Relaxed structures from a DFT study of RuF5 adsorbed on Ru/Si-terminated CsCl-type RuSi(110)

They can include metastable forms and reference structures, such as a clean host or a free molecule. Learned potentials proposed many of the starting structures, and made any amorphous part.

A slab (F5Ru33Si32), relaxed in rev-vdW-DF2 with the first 32 atoms held:
70
Lattice="10.1525 0 0 -3.3842 9.5719 0 0 0 25" pbc="T T F"
Ru 0.846 1.196 6
Si 3.384 1.196 6
Ru 5.922 1.196 6
Si 8.46 1.196 6
Si 0 3.59 6
Ru 2.538 3.59 6
Si 5.076 3.59 6
Ru 7.614 3.59 6
Ru -0.846 5.982 6
Si 1.692 5.982 6
Ru 4.23 5.982 6
Si 6.768 5.982 6
Si -1.692 8.375 6
Ru 0.846 8.375 6
Si 3.384 8.375 6
Ru 5.922 8.375 6
Si 0 0 8.072
Ru 2.538 0 8.072
Si 5.076 0 8.072
Ru 7.614 0 8.072
Ru -0.846 2.393 8.072
Si 1.692 2.393 8.072
Ru 4.23 2.393 8.072
Si 6.768 2.393 8.072
Si -1.692 4.786 8.072
Ru 0.846 4.786 8.072
Si 3.384 4.786 8.072
Ru 5.922 4.786 8.072
Ru -2.538 7.179 8.072
Si 0 7.179 8.072
Ru 2.538 7.179 8.072
Si 5.076 7.179 8.072
Ru 0.846 1.196 10.066
Ru 5.921 1.196 10.077
Ru 2.473 3.635 10.114
Ru 7.606 3.577 10.084
Ru -0.845 5.984 10.051
Ru 4.23 5.983 10.066
Ru 5.987 8.329 10.114
Ru 0.854 8.386 10.088
Si 3.385 1.2 10.155
Si 8.46 1.192 10.153
Si -0.035 3.618 10.229
Si 5.073 3.588 10.153
Si 1.656 6.004 10.227
Si 6.807 5.959 10.229
Si -1.66 8.349 10.227
Si 3.387 8.377 10.155
Ru 2.546 0.073 12.117
Ru 9.296 2.321 12.117
Ru 4.201 2.415 12.087
Ru 5.858 4.752 12.117
Ru 2.604 7.21 12.117
Ru 4.26 9.552 12.087
Si 1.673 2.469 12.223
Ru 0.756 4.849 12.234
Si 3.305 4.777 12.225
Ru -2.448 7.116 12.234
Si 5.154 7.187 12.223
Si 6.787 9.494 12.225
Si 5.131 0.077 12.297
Si 6.716 2.319 12.298
Si 8.26 4.503 12.603
Si 0.189 7.446 12.571
Ru -0.848 5.979 14.293
F 0.344 7.665 14.34
F 8.111 4.291 14.368
F 0.806 4.811 14.365
F -2.501 7.149 14.365
F -0.844 5.984 16.173

A slab (F5Ru33Si32, net moment 2.8 μB), relaxed in rev-vdW-DF2 with the first 32 atoms held:
70
Lattice="10.1525 0 0 -3.3842 9.5719 0 0 0 25" pbc="T T F"
Ru 0.846 1.196 6
Si 3.384 1.196 6
Ru 5.922 1.196 6
Si 8.46 1.196 6
Si 0 3.59 6
Ru 2.538 3.59 6
Si 5.076 3.59 6
Ru 7.614 3.59 6
Ru -0.846 5.982 6
Si 1.692 5.982 6
Ru 4.23 5.982 6
Si 6.768 5.982 6
Si -1.692 8.375 6
Ru 0.846 8.375 6
Si 3.384 8.375 6
Ru 5.922 8.375 6
Si 0 0 8.072
Ru 2.538 0 8.072
Si 5.076 0 8.072
Ru 7.614 0 8.072
Ru -0.846 2.393 8.072
Si 1.692 2.393 8.072
Ru 4.23 2.393 8.072
Si 6.768 2.393 8.072
Si -1.692 4.786 8.072
Ru 0.846 4.786 8.072
Si 3.384 4.786 8.072
Ru 5.922 4.786 8.072
Ru -2.538 7.179 8.072
Si 0 7.179 8.072
Ru 2.538 7.179 8.072
Si 5.076 7.179 8.072
Ru 0.862 1.237 10.046
Ru 7.598 3.549 10.047
Ru -0.865 5.996 10.009
Ru 4.198 5.954 10.047
Ru 0.878 8.404 10.046
Ru 5.941 8.362 10.009
Ru 5.928 1.192 10.107
Ru 2.533 3.593 10.106
Si 3.387 1.201 10.185
Si 8.49 1.167 10.205
Si -0.03 3.618 10.205
Si 5.073 3.585 10.186
Si 1.655 6 10.205
Si 6.751 5.958 10.173
Si -1.675 8.4 10.173
Si 3.421 8.357 10.205
Ru 4.231 2.393 12.133
Ru 0.789 4.825 12.146
Ru 5.934 4.803 12.11
Ru -2.538 7.178 12.138
Ru 4.289 9.531 12.146
Ru -0.859 9.556 12.11
Ru -0.847 2.393 12.153
Si 1.669 2.369 12.232
Si 6.791 2.417 12.232
Si 3.398 4.816 12.231
Ru 2.536 7.179 12.152
Si 1.677 9.542 12.231
Si -1.661 4.826 12.779
Si -0.028 7.135 12.779
Si 5.102 7.221 12.778
Si 6.737 9.53 12.78
F 8.318 4.907 14.471
F 5.224 7.082 14.467
F -0.152 7.272 14.468
F -3.244 9.447 14.471
Ru 7.611 7.173 14.642
F -2.536 7.187 16.542

A slab (F5Ru33Si32), relaxed in rev-vdW-DF2 with the first 32 atoms held:
70
Lattice="10.1525 0 0 -3.3842 9.5719 0 0 0 25" pbc="T T F"
Ru 0.846 1.196 6
Si 3.384 1.196 6
Ru 5.922 1.196 6
Si 8.46 1.196 6
Si 0 3.59 6
Ru 2.538 3.59 6
Si 5.076 3.59 6
Ru 7.614 3.59 6
Ru -0.846 5.982 6
Si 1.692 5.982 6
Ru 4.23 5.982 6
Si 6.768 5.982 6
Si -1.692 8.375 6
Ru 0.846 8.375 6
Si 3.384 8.375 6
Ru 5.922 8.375 6
Si 0 0 8.072
Ru 2.538 0 8.072
Si 5.076 0 8.072
Ru 7.614 0 8.072
Ru -0.846 2.393 8.072
Si 1.692 2.393 8.072
Ru 4.23 2.393 8.072
Si 6.768 2.393 8.072
Si -1.692 4.786 8.072
Ru 0.846 4.786 8.072
Si 3.384 4.786 8.072
Ru 5.922 4.786 8.072
Ru -2.538 7.179 8.072
Si 0 7.179 8.072
Ru 2.538 7.179 8.072
Si 5.076 7.179 8.072
Ru 2.553 3.612 10.042
Ru 0.807 1.22 10.097
Ru 5.957 1.171 10.115
Ru 7.628 3.585 10.109
Ru -0.872 5.992 10.107
Ru 4.248 6.003 10.078
Ru 0.861 8.37 10.069
Si 3.367 1.218 10.16
Si 8.457 1.214 10.226
Si 0.022 3.578 10.204
Si 5.064 3.593 10.171
Si 1.69 5.969 10.162
Si 6.764 5.979 10.213
Si -1.675 8.353 10.172
Si 3.379 8.366 10.201
Ru 5.907 8.402 10.153
Ru 4.179 2.383 12.118
Ru 0.872 4.759 12.125
Ru 5.876 4.758 12.137
Ru 2.512 7.136 12.122
Si -3.232 9.557 12.095
Ru -0.778 9.566 12.077
Ru 7.595 0 12.245
Si 6.659 2.386 12.232
Ru 9.253 2.432 12.221
Si 8.44 4.802 12.217
Si 5.018 7.103 12.187
Ru -2.504 7.157 12.185
Si 3.336 4.699 12.336
Si 0.008 7.152 12.261
Si 1.713 9.55 12.251
Si 1.698 2.391 12.692
F 6.898 8.184 14.147
Ru 9.591 0.619 14.223
F 1.391 1.804 14.283
F 8.898 2.481 14.357
F 4.377 9.485 14.382
F -0.155 0.461 16.056

A slab (F5Ru33Si32), relaxed in rev-vdW-DF2 with the first 32 atoms held:
70
Lattice="10.1525 0 0 -3.3842 9.5719 0 0 0 25" pbc="T T F"
Ru 0.846 1.196 6
Si 3.384 1.196 6
Ru 5.922 1.196 6
Si 8.46 1.196 6
Si 0 3.59 6
Ru 2.538 3.59 6
Si 5.076 3.59 6
Ru 7.614 3.59 6
Ru -0.846 5.982 6
Si 1.692 5.982 6
Ru 4.23 5.982 6
Si 6.768 5.982 6
Si -1.692 8.375 6
Ru 0.846 8.375 6
Si 3.384 8.375 6
Ru 5.922 8.375 6
Si 0 0 8.072
Ru 2.538 0 8.072
Si 5.076 0 8.072
Ru 7.614 0 8.072
Ru -0.846 2.393 8.072
Si 1.692 2.393 8.072
Ru 4.23 2.393 8.072
Si 6.768 2.393 8.072
Si -1.692 4.786 8.072
Ru 0.846 4.786 8.072
Si 3.384 4.786 8.072
Ru 5.922 4.786 8.072
Ru -2.538 7.179 8.072
Si 0 7.179 8.072
Ru 2.538 7.179 8.072
Si 5.076 7.179 8.072
Ru 7.614 3.605 10.048
Ru -0.848 5.973 10.044
Ru 0.87 1.176 10.095
Ru 5.887 1.206 10.104
Ru 2.571 3.579 10.088
Ru 4.226 5.992 10.082
Ru 0.839 8.414 10.071
Ru 5.94 8.377 10.074
Si 3.382 1.195 10.226
Si 8.423 1.208 10.179
Si -0.016 3.588 10.156
Si 5.11 3.577 10.201
Si 1.644 5.997 10.188
Si 6.78 5.98 10.16
Si -1.658 8.354 10.237
Si 3.376 8.37 10.169
Ru 9.248 2.396 12.109
Ru 0.834 4.732 12.113
Ru 5.938 4.81 12.122
Ru -2.516 7.127 12.129
Ru 2.471 7.158 12.114
Ru 4.271 9.532 12.109
Ru 2.502 0.043 12.217
Si 1.602 2.372 12.209
Ru 4.23 2.411 12.199
Si 3.383 4.816 12.167
Si 1.776 9.532 12.248
Si 6.774 9.547 12.217
Si -1.682 4.762 12.299
Si 5.059 7.162 12.257
Si 6.782 2.411 12.658
Si -0.064 7.004 12.826
Ru 4.832 0.92 14.35
F 3.837 2.649 14.293
F 3.023 0.06 14.362
F 6.634 2.136 14.378
F -0.05 6.942 14.449
F 2.367 9.051 15.169

A slab (F5Ru33Si32), relaxed in rev-vdW-DF2 with the first 32 atoms held:
70
Lattice="10.1525 0 0 -3.3842 9.5719 0 0 0 25" pbc="T T F"
Ru 0.846 1.196 6
Si 3.384 1.196 6
Ru 5.922 1.196 6
Si 8.46 1.196 6
Si 0 3.59 6
Ru 2.538 3.59 6
Si 5.076 3.59 6
Ru 7.614 3.59 6
Ru -0.846 5.982 6
Si 1.692 5.982 6
Ru 4.23 5.982 6
Si 6.768 5.982 6
Si -1.692 8.375 6
Ru 0.846 8.375 6
Si 3.384 8.375 6
Ru 5.922 8.375 6
Si 0 0 8.072
Ru 2.538 0 8.072
Si 5.076 0 8.072
Ru 7.614 0 8.072
Ru -0.846 2.393 8.072
Si 1.692 2.393 8.072
Ru 4.23 2.393 8.072
Si 6.768 2.393 8.072
Si -1.692 4.786 8.072
Ru 0.846 4.786 8.072
Si 3.384 4.786 8.072
Ru 5.922 4.786 8.072
Ru -2.538 7.179 8.072
Si 0 7.179 8.072
Ru 2.538 7.179 8.072
Si 5.076 7.179 8.072
Ru 0.812 1.22 10.124
Ru 5.947 1.17 10.129
Ru 2.551 3.571 10.093
Ru 7.646 3.575 10.128
Ru -0.847 5.979 10.076
Ru 4.254 5.975 10.095
Ru 0.849 8.376 10.076
Ru 5.891 8.398 10.123
Si 3.375 1.197 10.19
Si 8.469 1.189 10.231
Si 0.01 3.597 10.198
Si 5.042 3.613 10.19
Si 1.697 5.98 10.156
Si 6.764 5.991 10.194
Si -1.686 8.371 10.17
Si 3.381 8.364 10.197
Si 6.667 2.465 12.02
Ru 0.875 4.81 12.117
Ru 2.526 7.146 12.117
Ru -2.515 7.184 12.123
Ru -0.839 9.549 12.121
Si 1.681 2.4 12.246
Ru 4.171 2.408 12.157
Ru 5.889 4.828 12.163
Si -1.616 4.863 12.215
Si 5.069 7.183 12.245
Si -3.339 9.544 12.241
Si 1.648 9.48 12.231
Ru -0.843 2.4 12.254
Si 3.387 4.784 12.283
Si -0.002 7.184 12.34
Ru 4.23 9.564 12.251
F 5.241 1.646 14.062
F 6.862 4.037 14.082
Ru 7.306 1.991 14.187
F 7.715 0.043 14.38
F 9.269 2.314 14.385
F 6.932 2.232 16.013
